Relaxed point defects in B4PAs3 (P63mc)

Each is one defect in a periodic cell, named by the atoms that it adds and removes. Nearby atoms may have rearranged, and its site needn't be the most stable one. Unless it was free, the lattice is the bulk crystal's, which may come from another functional.

One P vacancy (As36B48P11, charge -1), loosely relaxed in r2SCAN+rVV10:
95
Lattice="0 0 -10.9907 0 -11.4828 0 -9.9444 -5.7414 0" pbc="T T T"
B -6.628 -7.68 -10.907
B -3.317 -1.939 -10.907
B -0.001 -7.637 -10.771
B -0.003 -7.293 -9.063
As -8.363 -16.31 -8.955
As -1.577 -10.563 -8.955
As -6.682 -13.436 -8.928
As -8.3 -10.566 -8.931
As -4.909 -10.552 -8.931
P -6.615 -7.689 -8.932
As -3.262 -7.692 -8.928
As -5.032 -4.81 -8.931
As -1.642 -4.825 -8.931
As 0 -1.978 -8.926
P -3.327 -1.947 -8.933
B -8.459 -12.546 -8.293
B -4.933 -12.506 -8.262
B -6.606 -9.532 -8.257
B -8.236 -6.752 -8.262
B -5.011 -6.764 -8.262
B -1.485 -6.803 -8.292
B -3.339 -3.792 -8.258
B -1.71 -1.009 -8.263
B -6.708 -15.328 -8.153
B -9.943 -9.598 -8.159
B -3.239 -9.582 -8.153
As -9.943 -15.267 -6.289
As -8.335 -12.481 -6.205
As -4.964 -12.468 -6.184
As -6.627 -9.57 -6.183
P -3.287 -9.585 -6.179
As -8.276 -6.712 -6.18
As -4.981 -6.726 -6.184
As -1.61 -6.738 -6.203
P -6.658 -3.845 -6.179
As -3.316 -3.828 -6.183
P 0.001 -3.849 -6.183
As -1.668 -0.97 -6.181
B -8.273 -16.238 -5.496
B -6.647 -13.471 -5.522
B -8.339 -10.527 -5.52
B -4.909 -10.509 -5.519
B -1.671 -10.495 -5.497
B -3.3 -7.728 -5.522
B -5.036 -4.768 -5.519
B -1.605 -4.784 -5.519
B -0.001 -1.996 -5.521
B -6.631 -7.67 -5.415
B -0.001 -7.696 -5.373
B -3.314 -1.928 -5.415
As -6.638 -13.432 -3.438
As -8.3 -10.54 -3.437
As -4.953 -10.535 -3.435
As -1.663 -10.531 -3.423
P -6.63 -7.672 -3.434
As -3.307 -7.689 -3.438
P 0 -7.668 -3.42
As -8.282 -4.789 -3.423
As -4.992 -4.793 -3.435
As -1.644 -4.8 -3.437
As -0.001 -1.952 -3.442
P -3.316 -1.932 -3.434
B -8.339 -12.49 -2.75
B -4.923 -12.493 -2.766
B -6.628 -9.527 -2.767
B -8.24 -6.751 -2.764
B -5.022 -6.751 -2.766
B -3.315 -3.787 -2.767
B -1.705 -1.01 -2.765
B -3.311 -9.588 -2.658
B 0.001 -9.506 -2.721
B -1.605 -6.749 -2.749
B 0.001 -3.851 -2.668
B -6.632 -3.846 -2.657
As -8.313 -12.479 -0.675
As -4.961 -12.475 -0.684
As -6.626 -9.576 -0.684
P -3.309 -9.591 -0.682
As -8.276 -6.736 -0.689
As -4.982 -6.735 -0.684
As -1.63 -6.737 -0.675
P -6.634 -3.851 -0.681
P 0.001 -3.858 -0.687
As -3.316 -3.835 -0.684
As -1.668 -0.994 -0.69
As 0 -9.533 -0.641
B -6.635 -13.485 -0.009
B -8.335 -10.522 -0.016
B -4.912 -10.521 -0.015
B -1.712 -10.536 -0.011
B -3.309 -7.742 -0.009
B -8.231 -4.795 -0.009
B -5.03 -4.781 -0.015
B -1.608 -4.78 -0.016
B -0.001 -2.011 -0.014

One P vacancy (As36B48P11, charge -2, atomic moments summing to 0.6 μB), relaxed in r2SCAN+rVV10:
95
Lattice="0 0 -10.9907 0 -11.4828 0 -9.9444 -5.7414 0" pbc="T T T"
B -3.297 -13.385 -10.905
B -6.613 -7.642 -10.907
B -0.02 -7.662 -10.772
B -0.312 -7.831 -9.058
As -8.278 -16.199 -8.923
As -6.645 -13.33 -8.93
As -8.234 -10.591 -8.947
As -4.934 -10.496 -8.924
As -1.642 -10.493 -8.926
As -9.904 -7.687 -8.925
As -3.273 -7.653 -8.928
P -6.603 -7.635 -8.929
As -1.595 -4.803 -8.925
As -4.973 -4.735 -8.924
P -3.284 -1.902 -8.929
B -9.942 -15.099 -8.302
B -4.9 -12.459 -8.264
B -6.619 -9.488 -8.275
B -1.473 -6.789 -8.298
B -8.21 -6.695 -8.267
B -4.997 -6.699 -8.266
B -3.274 -3.761 -8.269
B -1.677 -0.976 -8.263
B -6.626 -15.25 -8.162
B -9.891 -9.599 -8.167
B -3.29 -9.555 -8.166
As -8.307 -12.475 -6.28
P -6.615 -15.282 -6.181
As -9.931 -15.248 -6.206
As -4.951 -12.445 -6.179
P -9.909 -9.58 -6.186
As -6.622 -9.55 -6.187
P -3.295 -9.56 -6.184
As -8.252 -6.691 -6.187
As -4.962 -6.697 -6.185
As -1.594 -6.717 -6.204
As -3.289 -3.803 -6.187
As -1.648 -0.956 -6.184
B -8.226 -16.211 -5.526
B -6.642 -13.43 -5.491
B -8.317 -10.529 -5.507
B -4.901 -10.483 -5.522
B -1.681 -10.476 -5.52
B -9.921 -7.716 -5.521
B -3.283 -7.701 -5.521
B -1.581 -4.755 -5.526
B -5.01 -4.736 -5.519
B -9.909 -13.376 -5.374
B -3.297 -13.383 -5.416
B -6.61 -7.645 -5.419
As -8.261 -16.239 -3.439
P -9.931 -13.388 -3.418
As -6.621 -13.402 -3.42
P -3.298 -13.385 -3.433
As -8.285 -10.518 -3.429
As -4.941 -10.506 -3.439
As -1.65 -10.503 -3.436
As -9.926 -7.665 -3.437
As -3.292 -7.66 -3.437
P -6.612 -7.643 -3.436
As -4.972 -4.761 -3.435
As -1.623 -4.771 -3.44
B -4.904 -12.461 -2.76
B -6.61 -9.499 -2.767
B -8.217 -6.717 -2.766
B -5.004 -6.721 -2.766
B -3.294 -3.759 -2.766
B -1.691 -0.98 -2.765
B -9.928 -15.238 -2.748
B -8.335 -12.472 -2.72
B -9.928 -9.562 -2.662
B -3.296 -9.561 -2.668
B -1.588 -6.721 -2.749
B -6.614 -3.82 -2.656
As -9.927 -15.267 -0.67
P -6.612 -15.296 -0.676
As -4.944 -12.437 -0.68
P -9.923 -9.56 -0.685
P -3.295 -9.559 -0.685
As -6.612 -9.544 -0.689
As -8.256 -6.693 -0.681
As -4.97 -6.697 -0.681
As -1.615 -6.705 -0.672
As -3.292 -3.804 -0.681
As -1.654 -0.956 -0.681
As -8.318 -12.454 -0.634
B -8.218 -16.218 -0.009
B -6.606 -13.446 -0.003
B -8.317 -10.464 -0.012
B -4.899 -10.479 -0.015
B -1.691 -10.484 -0.014
B -9.925 -7.707 -0.013
B -3.299 -7.703 -0.016
B -5.006 -4.738 -0.012
B -1.581 -4.744 -0.012

One As vacancy (As35B48P12, charge -3), loosely relaxed in r2SCAN+rVV10:
95
Lattice="0 0 -10.9907 0 -11.4828 0 -9.9444 -5.7414 0" pbc="T T T"
B -9.942 -13.402 -10.921
B -3.327 -13.395 -10.916
B -6.62 -7.643 -10.892
P -9.941 -13.43 -8.944
As -6.559 -13.444 -8.937
P -3.418 -13.408 -8.941
As -8.35 -10.566 -8.936
As -4.965 -10.453 -8.944
As -1.638 -10.55 -8.936
P -6.611 -7.652 -8.908
As -3.352 -7.643 -8.913
As -8.057 -4.777 -8.939
As -1.825 -4.787 -8.939
As -0.006 -1.95 -8.941
B -9.854 -15.293 -8.297
B -8.332 -12.541 -8.283
B -4.932 -12.368 -8.296
B -6.67 -9.5 -8.286
B -8.222 -6.737 -8.287
B -1.605 -6.742 -8.289
B -4.072 -3.71 -8.254
B -1.742 -1.058 -8.282
B -3.293 -9.544 -8.182
B -5.056 -6.841 -8.184
B -0.087 -3.866 -8.192
B -5.892 -3.81 -8.164
As -9.919 -15.301 -6.214
As -8.293 -12.47 -6.202
As -4.954 -12.419 -6.206
P -3.309 -9.557 -6.201
As -6.633 -9.539 -6.204
As -8.261 -6.708 -6.205
As -4.987 -6.719 -6.196
As -1.643 -6.709 -6.205
P -6.52 -3.837 -6.213
As -3.386 -3.813 -6.218
P -0.017 -3.836 -6.211
As -1.68 -0.985 -6.201
B -8.193 -4.744 -5.569
B -1.626 -4.745 -5.555
B -6.604 -13.461 -5.536
B -8.344 -10.5 -5.539
B -4.918 -10.473 -5.526
B -1.701 -10.498 -5.54
B -9.943 -7.719 -5.534
B -3.309 -7.71 -5.51
B -9.943 -13.4 -5.43
B -3.332 -13.395 -5.426
B -6.632 -7.649 -5.403
B -5.007 -4.781 -5.427
As -6.624 -13.416 -3.455
As -8.252 -4.767 -3.467
As -1.654 -4.768 -3.46
P -3.319 -13.396 -3.45
As -8.306 -10.517 -3.448
As -4.957 -10.509 -3.443
As -1.666 -10.517 -3.449
As -9.941 -7.674 -3.447
P -6.627 -7.65 -3.431
As -3.317 -7.669 -3.433
P 0 -7.656 -3.446
As -4.982 -4.779 -3.394
B -9.932 -15.255 -2.78
B -8.335 -12.477 -2.78
B -4.919 -12.469 -2.776
B -6.633 -9.507 -2.769
B -8.228 -6.728 -2.773
B -1.607 -6.731 -2.773
B -3.304 -3.755 -2.76
B -1.711 -0.994 -2.779
B -6.632 -15.3 -2.659
B -3.308 -9.57 -2.669
B -5.024 -6.74 -2.727
B -0.007 -3.834 -2.675
As -9.919 -15.307 -0.686
As -8.294 -12.458 -0.694
As -4.958 -12.448 -0.699
P -3.311 -9.559 -0.684
As -6.631 -9.541 -0.683
As -8.263 -6.706 -0.687
As -1.648 -6.709 -0.688
P -6.579 -3.837 -0.679
As -3.344 -3.817 -0.676
P -0.016 -3.84 -0.685
As -1.678 -0.971 -0.692
As -4.985 -6.645 -0.629
B -6.618 -13.46 -0.026
B -8.349 -10.502 -0.026
B -4.919 -10.484 -0.03
B -1.699 -10.497 -0.026
B -3.327 -7.704 -0.006
B -8.198 -4.756 -0.019
B -1.624 -4.758 -0.016
B -5.012 -4.699 -0.011
B -0.003 -1.979 -0.028

One As vacancy (As35B48P12, charge -1, atomic moments summing to 1 μB), loosely relaxed in r2SCAN+rVV10:
95
Lattice="0 0 -10.9907 0 -11.4828 0 -9.9444 -5.7414 0" pbc="T T T"
B -3.314 -13.394 -10.906
B -6.633 -7.656 -10.905
B 0 -7.653 -10.917
As -6.582 -13.459 -8.946
P -9.935 -13.398 -8.937
P -3.314 -13.389 -8.928
As -8.313 -10.545 -8.939
As -4.96 -10.511 -8.938
As -1.651 -10.505 -8.939
P -6.635 -7.664 -8.927
As -3.337 -7.638 -8.934
As -8.198 -4.793 -8.945
As -1.709 -4.771 -8.932
As -0.006 -1.934 -8.936
B -9.907 -15.251 -8.276
B -8.323 -12.497 -8.278
B -4.911 -12.46 -8.274
B -1.704 -12.457 -8.273
B -6.647 -9.518 -8.273
B -8.236 -6.743 -8.271
B -1.611 -6.727 -8.269
B -3.311 -9.55 -8.174
B -5.066 -6.839 -8.213
B -6.557 -3.856 -8.172
B -0.026 -3.842 -8.174
B -3.305 -3.688 -8.22
As -9.935 -15.294 -6.198
As -8.297 -12.459 -6.197
As -4.951 -12.447 -6.194
P -3.314 -9.564 -6.193
As -6.631 -9.549 -6.191
As -8.271 -6.713 -6.192
As -4.994 -6.707 -6.199
As -1.646 -6.706 -6.189
P -6.598 -3.843 -6.219
As -3.32 -3.803 -6.197
P -0.005 -3.833 -6.194
As -1.672 -0.969 -6.192
B -6.62 -13.467 -5.538
B -8.339 -10.499 -5.527
B -4.919 -10.492 -5.525
B -1.707 -10.493 -5.527
B -3.32 -7.712 -5.519
B -8.222 -4.753 -5.539
B -5.013 -4.757 -5.509
B -1.61 -4.75 -5.519
B -0.001 -1.977 -5.523
B -3.316 -13.393 -5.413
B -6.63 -7.652 -5.414
B 0 -7.654 -5.424
As -6.627 -13.415 -3.456
As -8.271 -4.775 -3.454
P -3.316 -13.395 -3.437
As -8.302 -10.517 -3.443
As -4.958 -10.514 -3.442
As -1.672 -10.515 -3.443
P -6.631 -7.653 -3.437
As -3.32 -7.67 -3.438
P 0 -7.653 -3.442
As -4.986 -4.775 -3.44
As -1.647 -4.772 -3.438
As -0.002 -1.933 -3.441
B -9.941 -15.252 -2.778
B -8.336 -12.476 -2.778
B -4.921 -12.473 -2.774
B -6.631 -9.509 -2.772
B -8.236 -6.731 -2.772
B -5.028 -6.734 -2.762
B -1.607 -6.731 -2.77
B -3.313 -3.764 -2.762
B -1.709 -0.99 -2.772
B -6.637 -15.309 -2.686
B -3.314 -9.57 -2.672
B -0.001 -3.833 -2.67
As -9.938 -15.294 -0.693
As -8.298 -12.455 -0.695
As -4.954 -12.453 -0.693
As -6.63 -9.55 -0.691
P -3.315 -9.566 -0.689
As -8.271 -6.71 -0.691
As -4.993 -6.695 -0.666
As -1.647 -6.708 -0.688
P -6.623 -3.834 -0.702
As -3.33 -3.814 -0.667
P -0.006 -3.833 -0.687
As -1.673 -0.968 -0.69
B -5.04 -4.745 -0.126
B -6.624 -13.465 -0.032
B -8.342 -10.5 -0.026
B -4.921 -10.495 -0.026
B -1.706 -10.492 -0.026
B -3.322 -7.711 -0.019
B -8.225 -4.754 -0.03
B -1.617 -4.751 -0.017
B -0.001 -1.976 -0.024

One As vacancy (As35B48P12, charge -2, atomic moments summing to 0.5 μB), loosely relaxed in r2SCAN+rVV10:
95
Lattice="0 0 -10.9907 0 -11.4828 0 -9.9444 -5.7414 0" pbc="T T T"
B -9.943 -13.404 -10.923
B -3.329 -13.396 -10.91
B -6.628 -7.655 -10.904
P -9.939 -13.425 -8.945
As -6.563 -13.418 -8.936
P -3.421 -13.397 -8.932
As -8.34 -10.557 -8.939
As -1.64 -10.549 -8.939
As -4.961 -10.45 -8.946
P -6.635 -7.659 -8.925
As -3.323 -7.652 -8.931
As -8.068 -4.767 -8.938
As -1.805 -4.778 -8.936
As -0.006 -1.947 -8.942
B -9.858 -15.288 -8.294
B -8.332 -12.527 -8.277
B -4.933 -12.355 -8.288
B -6.663 -9.504 -8.279
B -8.229 -6.727 -8.286
B -1.597 -6.733 -8.288
B -1.742 -1.051 -8.275
B -3.288 -9.551 -8.179
B -5.046 -6.869 -8.206
B -0.072 -3.862 -8.192
B -4.079 -3.662 -8.204
B -5.914 -3.744 -8.134
As -9.921 -15.3 -6.213
As -8.293 -12.468 -6.197
As -4.953 -12.417 -6.198
P -3.304 -9.562 -6.199
As -6.636 -9.546 -6.197
As -8.265 -6.706 -6.204
As -4.988 -6.712 -6.189
As -1.64 -6.708 -6.205
P -6.525 -3.825 -6.208
As -3.386 -3.808 -6.21
P -0.014 -3.836 -6.211
As -1.678 -0.984 -6.195
B -8.193 -4.739 -5.57
B -1.628 -4.744 -5.558
B -6.604 -13.455 -5.527
B -8.347 -10.502 -5.535
B -4.917 -10.475 -5.524
B -1.698 -10.5 -5.536
B -9.942 -7.721 -5.532
B -3.31 -7.713 -5.521
B -3.331 -13.394 -5.418
B -6.632 -7.653 -5.414
B 0.001 -7.66 -5.428
B -5.011 -4.775 -5.435
As -8.254 -4.769 -3.465
As -1.654 -4.769 -3.458
P -9.943 -13.4 -3.446
As -6.622 -13.417 -3.446
As -8.304 -10.521 -3.447
As -4.957 -10.512 -3.443
As -1.666 -10.52 -3.448
As -9.943 -7.675 -3.447
P -6.628 -7.654 -3.435
As -3.316 -7.672 -3.439
As -4.981 -4.785 -3.397
P -3.319 -1.916 -3.44
B -9.933 -15.257 -2.781
B -8.335 -12.48 -2.778
B -4.918 -12.469 -2.773
B -6.633 -9.511 -2.773
B -8.231 -6.73 -2.778
B -1.606 -6.733 -2.778
B -3.309 -3.763 -2.753
B -1.71 -0.995 -2.775
B -3.308 -9.572 -2.674
B -5.023 -6.744 -2.742
B -6.628 -3.826 -2.66
B -0.005 -3.836 -2.677
As -9.924 -15.308 -0.688
As -8.296 -12.459 -0.694
As -4.958 -12.448 -0.696
P -3.31 -9.567 -0.691
As -6.633 -9.549 -0.691
As -8.267 -6.708 -0.692
As -1.645 -6.712 -0.694
P -6.599 -3.838 -0.677
As -3.33 -3.819 -0.665
P -0.012 -3.841 -0.688
As -1.678 -0.974 -0.69
As -4.986 -6.683 -0.648
B -5.019 -4.739 -0.06
B -6.619 -13.46 -0.025
B -8.347 -10.505 -0.027
B -4.92 -10.486 -0.032
B -1.701 -10.5 -0.027
B -3.319 -7.715 -0.018
B -8.21 -4.76 -0.016
B -1.614 -4.764 -0.013
B -0.002 -1.981 -0.03

One B vacancy (As36B47P12, charge -3), relaxed in r2SCAN+rVV10:
95
Lattice="0 0 -10.9907 0 -11.4828 0 -9.9444 -5.7414 0" pbc="T T T"
B -6.629 -7.653 -10.904
B 0 -7.652 -10.912
B -3.314 -1.913 -10.904
As -8.272 -16.254 -8.935
As -6.631 -13.418 -8.936
As -8.297 -10.514 -8.932
As -4.955 -10.52 -8.931
As -1.671 -10.516 -8.932
As -9.94 -7.671 -8.93
P -6.619 -7.651 -8.926
As -3.322 -7.67 -8.926
P -0.002 -7.651 -8.929
As -4.984 -4.775 -8.922
As -1.645 -4.768 -8.925
P -3.309 -1.921 -8.926
B -8.336 -12.471 -8.262
B -4.917 -12.481 -8.261
B -6.625 -9.509 -8.262
B -0.002 -9.509 -8.261
B -8.228 -6.729 -8.261
B -1.606 -6.73 -8.26
B -1.708 -0.991 -8.26
B -6.647 -15.304 -8.156
B -9.938 -9.573 -8.162
B -3.311 -9.573 -8.163
B -5.022 -6.748 -8.243
B -3.296 -3.761 -8.242
As -4.955 -12.473 -6.177
As -8.305 -12.438 -6.181
P -9.93 -9.567 -6.181
P -3.311 -9.578 -6.183
As -0.017 -9.553 -6.179
As -6.626 -9.547 -6.181
As -8.258 -6.699 -6.177
As -1.649 -6.702 -6.176
As -4.967 -6.607 -6.156
As -3.375 -3.876 -6.155
P -6.635 -3.835 -6.194
As -1.673 -0.971 -6.179
B -8.242 -16.207 -5.544
B -6.654 -13.476 -5.544
B -8.336 -10.483 -5.531
B -4.919 -10.502 -5.531
B -1.721 -10.495 -5.531
B -9.936 -7.712 -5.53
B -3.336 -7.731 -5.543
B -1.595 -4.724 -5.542
B -0.003 -7.651 -5.428
B -6.598 -7.649 -5.435
B -3.295 -1.944 -5.434
As -8.258 -16.248 -3.451
As -6.629 -13.434 -3.453
As -3.329 -7.663 -3.451
As -4.992 -4.765 -3.546
As -1.655 -4.765 -3.45
As -8.299 -10.512 -3.449
As -4.956 -10.518 -3.447
As -1.673 -10.516 -3.449
As -9.941 -7.672 -3.446
P 0 -7.652 -3.446
P -6.612 -7.64 -3.448
P -3.314 -1.932 -3.447
B -9.94 -15.253 -2.78
B -8.332 -12.474 -2.781
B -4.919 -12.48 -2.782
B -6.625 -9.499 -2.779
B -8.229 -6.728 -2.78
B -5.023 -6.695 -2.76
B -1.606 -6.73 -2.781
B -3.341 -3.783 -2.756
B -1.713 -0.995 -2.779
B -3.313 -9.566 -2.677
B -6.604 -3.845 -2.656
B -0.001 -3.834 -2.676
As -9.941 -15.293 -0.697
As -8.299 -12.452 -0.697
As -4.954 -12.454 -0.698
P -3.312 -9.568 -0.695
As -6.626 -9.547 -0.695
As -8.268 -6.708 -0.697
As -4.985 -6.706 -0.692
As -1.643 -6.708 -0.697
P -6.625 -3.832 -0.691
As -3.313 -3.813 -0.691
P 0.001 -3.831 -0.694
As -1.672 -0.97 -0.695
B -8.236 -16.235 -0.021
B -6.629 -13.457 -0.022
B -8.337 -10.493 -0.025
B -4.917 -10.495 -0.024
B -1.709 -10.494 -0.025
B -9.942 -7.717 -0.023
B -3.313 -7.717 -0.016
B -5.023 -4.752 -0.004
B -1.601 -4.753 -0.015

One B vacancy (As36B47P12, charge -2, atomic moments summing to 0.6 μB), relaxed in r2SCAN+rVV10:
95
Lattice="0 0 -10.9907 0 -11.4828 0 -9.9444 -5.7414 0" pbc="T T T"
B -6.629 -7.655 -10.905
B -0.001 -7.652 -10.914
B -3.315 -1.913 -10.909
As -8.27 -16.254 -8.931
As -6.628 -13.411 -8.937
As -8.299 -10.512 -8.932
As -4.955 -10.516 -8.932
As -1.669 -10.516 -8.932
As -9.939 -7.669 -8.933
P -6.618 -7.652 -8.927
As -3.316 -7.674 -8.932
P 0.001 -7.65 -8.931
As -4.988 -4.783 -8.934
As -1.644 -4.772 -8.933
P -3.313 -1.915 -8.933
B -9.941 -15.248 -8.261
B -8.336 -12.468 -8.264
B -4.917 -12.472 -8.263
B -6.626 -9.506 -8.261
B -8.224 -6.728 -8.261
B -1.604 -6.73 -8.263
B -3.303 -3.758 -8.261
B -1.706 -0.991 -8.263
B -6.637 -15.296 -8.159
B -9.942 -9.569 -8.164
B -3.309 -9.573 -8.163
B -5.013 -6.75 -8.248
As -9.935 -15.297 -6.182
P -6.616 -15.265 -6.204
As -4.958 -12.452 -6.182
As -8.307 -12.431 -6.184
P -3.3 -9.584 -6.185
As -6.625 -9.535 -6.182
As -8.248 -6.698 -6.181
As -1.647 -6.714 -6.183
As -4.926 -6.624 -6.166
As -3.392 -3.856 -6.197
P -0.012 -3.822 -6.186
As -1.675 -0.983 -6.185
B -6.651 -13.45 -5.529
B -8.35 -10.481 -5.524
B -4.917 -10.497 -5.524
B -1.709 -10.511 -5.525
B -3.321 -7.75 -5.535
B -9.937 -7.714 -5.525
B -1.631 -4.75 -5.531
B -8.2 -4.735 -5.526
B -9.942 -13.396 -5.424
B -6.588 -7.636 -5.427
B -3.319 -1.947 -5.427
As -5.012 -4.778 -3.537
As -6.633 -13.43 -3.443
As -8.304 -10.514 -3.445
As -4.957 -10.519 -3.443
As -1.674 -10.52 -3.445
As -3.329 -7.67 -3.447
P -0.001 -7.653 -3.443
P -6.615 -7.645 -3.444
As -8.258 -4.767 -3.441
As -1.662 -4.772 -3.446
P -3.32 -1.934 -3.445
As 0 -1.932 -3.444
B -9.94 -15.253 -2.778
B -8.336 -12.474 -2.776
B -4.922 -12.479 -2.779
B -6.628 -9.503 -2.779
B -8.23 -6.73 -2.778
B -5.024 -6.702 -2.756
B -1.609 -6.733 -2.78
B -3.346 -3.785 -2.762
B -1.715 -0.997 -2.777
B -3.314 -9.57 -2.674
B -0.007 -3.834 -2.676
B -6.607 -3.841 -2.648
As -9.942 -15.294 -0.695
As -8.299 -12.452 -0.694
As -4.956 -12.453 -0.697
P -3.313 -9.569 -0.693
As -6.627 -9.549 -0.695
As -8.267 -6.708 -0.696
As -4.985 -6.71 -0.692
As -1.644 -6.709 -0.697
P -6.628 -3.83 -0.685
As -3.319 -3.813 -0.693
P -0.001 -3.83 -0.693
As -1.672 -0.97 -0.693
B -8.236 -16.235 -0.018
B -6.628 -13.456 -0.021
B -8.338 -10.494 -0.025
B -4.919 -10.495 -0.024
B -1.708 -10.495 -0.024
B -9.942 -7.716 -0.025
B -3.312 -7.719 -0.019
B -5.026 -4.756 -0.01
B -1.605 -4.753 -0.021

One interstitial P atom (As36B48P13, charge +1), loosely relaxed in r2SCAN+rVV10:
97
Lattice="0 0 -10.9907 0 -11.4828 0 -9.9444 -5.7414 0" pbc="T T T"
B -0.004 -7.698 -10.974
B -3.306 -13.386 -10.902
B -6.641 -7.645 -10.902
P -8.928 -13.692 -9.222
P -1.013 -7.95 -9.217
As -6.415 -13.38 -8.901
As -1.709 -10.582 -8.934
As -8.282 -10.486 -8.933
As -4.957 -10.511 -8.926
P -6.68 -7.65 -8.923
As -3.53 -7.639 -8.902
As -8.238 -4.839 -8.934
As -4.987 -4.771 -8.926
As -1.663 -4.744 -8.934
P -3.267 -1.91 -8.923
As -0.001 -1.94 -8.931
B -0.002 -9.595 -8.266
B -6.624 -9.491 -8.255
B -3.319 -3.75 -8.256
B -8.077 -12.371 -8.206
B -4.785 -12.44 -8.228
B -9.943 -9.589 -8.155
B -3.338 -9.56 -8.152
B -8.256 -6.774 -8.245
B -5.159 -6.7 -8.228
B -1.867 -6.628 -8.207
B -6.604 -3.818 -8.152
B -1.689 -1.033 -8.246
P -6.62 -15.303 -6.178
As -8.274 -12.432 -6.167
As -4.935 -12.436 -6.163
P -3.323 -9.562 -6.178
As -6.626 -9.541 -6.176
As 0 -9.537 -6.19
As -8.276 -6.712 -6.176
As -5.01 -6.694 -6.163
As -1.671 -6.69 -6.167
As -3.318 -3.799 -6.177
P 0 -3.826 -6.179
As -1.668 -0.971 -6.176
B -8.23 -16.228 -5.529
B -6.617 -13.451 -5.507
B -8.335 -10.478 -5.51
B -4.921 -10.483 -5.502
B -1.715 -10.488 -5.529
B -3.33 -7.709 -5.508
B -0.002 -7.634 -5.451
B -5.025 -4.741 -5.502
B -1.61 -4.735 -5.51
B -0.001 -1.972 -5.509
B -3.309 -13.389 -5.4
B -6.638 -7.648 -5.4
As -8.268 -16.253 -3.447
As -6.617 -13.407 -3.431
P -3.311 -13.39 -3.43
As -8.299 -10.5 -3.434
As -4.958 -10.503 -3.427
As -1.677 -10.513 -3.447
As -3.33 -7.665 -3.431
P -6.636 -7.648 -3.43
P -0.001 -7.645 -3.45
As -4.988 -4.762 -3.427
As -1.646 -4.759 -3.434
As -0.002 -1.928 -3.436
B -8.332 -12.461 -2.79
B -4.91 -12.46 -2.768
B -6.627 -9.499 -2.76
B 0 -9.514 -2.803
B -8.239 -6.726 -2.772
B -5.036 -6.719 -2.768
B -1.613 -6.719 -2.791
B -3.317 -3.758 -2.76
B -1.707 -0.986 -2.772
B -6.631 -15.303 -2.661
B -3.312 -9.561 -2.662
B 0 -3.824 -2.664
P -6.628 -15.298 -0.678
As -8.266 -12.406 -0.707
As -4.937 -12.434 -0.693
P -3.316 -9.556 -0.679
As 0 -9.595 -0.736
As -6.624 -9.54 -0.683
As -8.273 -6.709 -0.695
As -5.008 -6.693 -0.693
As -1.68 -6.664 -0.708
As -3.32 -3.798 -0.683
P 0 -3.814 -0.686
As -1.673 -0.969 -0.696
B -6.596 -13.436 -0.007
B -8.338 -10.469 -0.016
B -4.917 -10.484 -0.014
B -1.716 -10.5 -0.025
B -3.351 -7.695 -0.008
B -8.23 -4.758 -0.025
B -5.028 -4.743 -0.014
B -1.608 -4.727 -0.016
B -0.002 -1.964 -0.02

One interstitial P atom (As36B48P13, charge +3), loosely relaxed in r2SCAN+rVV10:
97
Lattice="0 0 -10.9907 0 -11.4828 0 -9.9444 -5.7414 0" pbc="T T T"
B -9.934 -13.397 -10.93
B -6.627 -7.661 -10.908
B -3.312 -1.916 -10.909
P -9.924 -13.392 -8.955
As -1.666 -10.532 -8.951
As -1.635 -4.753 -8.954
As -6.618 -13.42 -8.939
As -8.294 -10.512 -8.939
As -4.966 -10.53 -8.943
As -9.932 -7.677 -8.938
P -6.625 -7.663 -8.935
As -3.322 -7.672 -8.948
As -8.245 -4.789 -8.949
As -4.976 -4.769 -8.935
P -3.312 -1.914 -8.934
B -9.932 -15.256 -8.335
B -8.324 -12.47 -8.283
B -4.915 -12.478 -8.267
B -6.623 -9.514 -8.266
B -8.225 -6.739 -8.27
B -5.022 -6.727 -8.277
B -1.599 -6.728 -8.336
B -3.306 -3.766 -8.269
B -1.699 -0.998 -8.28
B -9.935 -9.572 -8.169
B -3.312 -9.58 -8.211
B -6.618 -3.832 -8.167
As -9.809 -15.372 -6.286
P -3.416 -9.655 -6.254
As -1.619 -6.549 -6.289
As -4.965 -12.47 -6.194
As -8.256 -12.432 -6.216
P -9.929 -9.555 -6.193
As -6.639 -9.558 -6.192
As -8.244 -6.731 -6.197
As -5.006 -6.69 -6.208
P -6.602 -3.835 -6.193
As -3.31 -3.793 -6.193
As -1.659 -1.01 -6.209
B -6.627 -13.48 -5.501
B -8.344 -10.492 -5.505
B -4.972 -10.534 -5.495
B -1.728 -10.526 -5.511
B -9.925 -7.711 -5.503
B -3.332 -7.733 -5.516
B -8.162 -4.798 -5.485
B -5.002 -4.747 -5.501
B -1.597 -4.675 -5.483
B -9.908 -13.379 -5.402
B -3.312 -13.385 -5.4
B -6.61 -7.674 -5.399
P -1.636 -8.589 -4.939
P -9.879 -13.366 -3.366
As -6.614 -13.417 -3.428
As -1.665 -10.597 -3.352
As -8.289 -10.51 -3.43
As -4.969 -10.532 -3.425
As -9.931 -7.684 -3.43
P -6.636 -7.661 -3.426
As -8.246 -4.791 -3.422
As -4.983 -4.766 -3.428
As -1.637 -4.758 -3.421
P -3.317 -1.926 -3.426
As -3.372 -7.643 -3.347
B -9.911 -15.266 -2.763
B -4.91 -12.483 -2.76
B -6.624 -9.509 -2.762
B -8.235 -6.742 -2.76
B -1.591 -6.707 -2.761
B -3.314 -3.774 -2.761
B -8.282 -12.447 -2.743
B -9.928 -9.577 -2.664
B -3.328 -9.594 -2.655
B -5.082 -6.698 -2.739
B -6.619 -3.826 -2.662
B -1.703 -1.065 -2.741
As -9.931 -15.301 -0.68
As -4.951 -12.457 -0.685
As -8.28 -12.447 -0.672
P -9.931 -9.573 -0.689
As -6.623 -9.552 -0.687
P -3.316 -9.581 -0.677
As -8.266 -6.717 -0.686
As -4.993 -6.702 -0.668
As -1.636 -6.705 -0.678
P -6.617 -3.831 -0.687
As -3.309 -3.81 -0.687
As -1.663 -0.986 -0.672
B -6.619 -13.465 -0.02
B -8.331 -10.493 -0.021
B -4.923 -10.503 -0.028
B -1.704 -10.503 -0.035
B -9.932 -7.723 -0.021
B -3.313 -7.72 -0.034
B -8.218 -4.761 -0.035
B -5.014 -4.749 -0.018
B -1.597 -4.745 -0.036
